Relaxed crystal structures

YCrS3 (Pnma), relaxed in r2SCAN:
{"group": "Pnma", "cell": {"a": 7.631, "b": 3.707, "c": 12.861}, "sites": [["Y", "4c", 0.0891, 0.25, 0.1718], ["Cr", "4c", 0.344, 0.25, 0.9503], ["S", "4c", 0.1932, 0.25, 0.789], ["S", "4c", 0.3417, 0.25, 0.5081], ["S", "4c", 0.4858, 0.25, 0.1132]]}

ScCrS3 (P6322), relaxed in HSE06:
{"group": "P6_322", "cell": {"a": 6.191, "c": 5.77}, "sites": [["Sc", "2c", "1/3", "2/3", 0.25], ["Cr", "2b", 0, 0, 0.25], ["S", "6g", 0.3107, 0, 0]]}

ScCrTe3 (P6322), relaxed in HSE06:
{"group": "P6_322", "cell": {"a": 7.071, "c": 6.459}, "sites": [["Sc", "2c", "1/3", "2/3", 0.25], ["Cr", "2b", 0, 0, 0.25], ["Te", "6g", 0.3176, 0, 0]]}

NdCrSe3 (Pnma), relaxed in r2SCAN:
{"group": "Pnma", "cell": {"a": 8.091, "b": 3.951, "c": 13.79}, "sites": [["Nd", "4c", 0.0955, 0.25, 0.1709], ["Cr", "4c", 0.3446, 0.25, 0.9492], ["Se", "4c", 0.192, 0.25, 0.7902], ["Se", "4c", 0.341, 0.25, 0.5044], ["Se", "4c", 0.4835, 0.25, 0.1116]]}

AcCrS3 (Pnma), relaxed in HSE06:
{"group": "Pnma", "cell": {"a": 6.126, "b": 6.528, "c": 10.77}, "sites": [["Ac", "4c", 0.2501, 0.25, 0.9145], ["Cr", "4c", 0.1121, 0.25, 0.2503], ["S", "4c", 0.3681, 0.25, 0.4219], ["S", "8d", 0.3687, 0.4954, 0.1639]]}

NdCrS3 (P21/c), relaxed in r2SCAN:
{"group": "P2_1/c", "cell": {"a": 6.572, "b": 10.36, "c": 6.1, "beta": 94.45}, "sites": [["Nd", "4e", 0.1808, 0.1085, 0.2283], ["Cr", "4e", 0.2899, 0.7489, 0.6449], ["S", "4e", 0.0436, 0.6541, 0.8802], ["S", "4e", 0.2567, 0.5694, 0.3999], ["S", "4e", 0.4559, 0.1782, 0.5778]]}

TmCrS3 (P6322), relaxed in r2SCAN:
{"group": "P6_322", "cell": {"a": 6.387, "c": 5.89}, "sites": [["Tm", "2c", "1/3", "2/3", 0.25], ["Cr", "2b", 0, 0, 0.25], ["S", "6g", 0.2997, 0, 0]]}
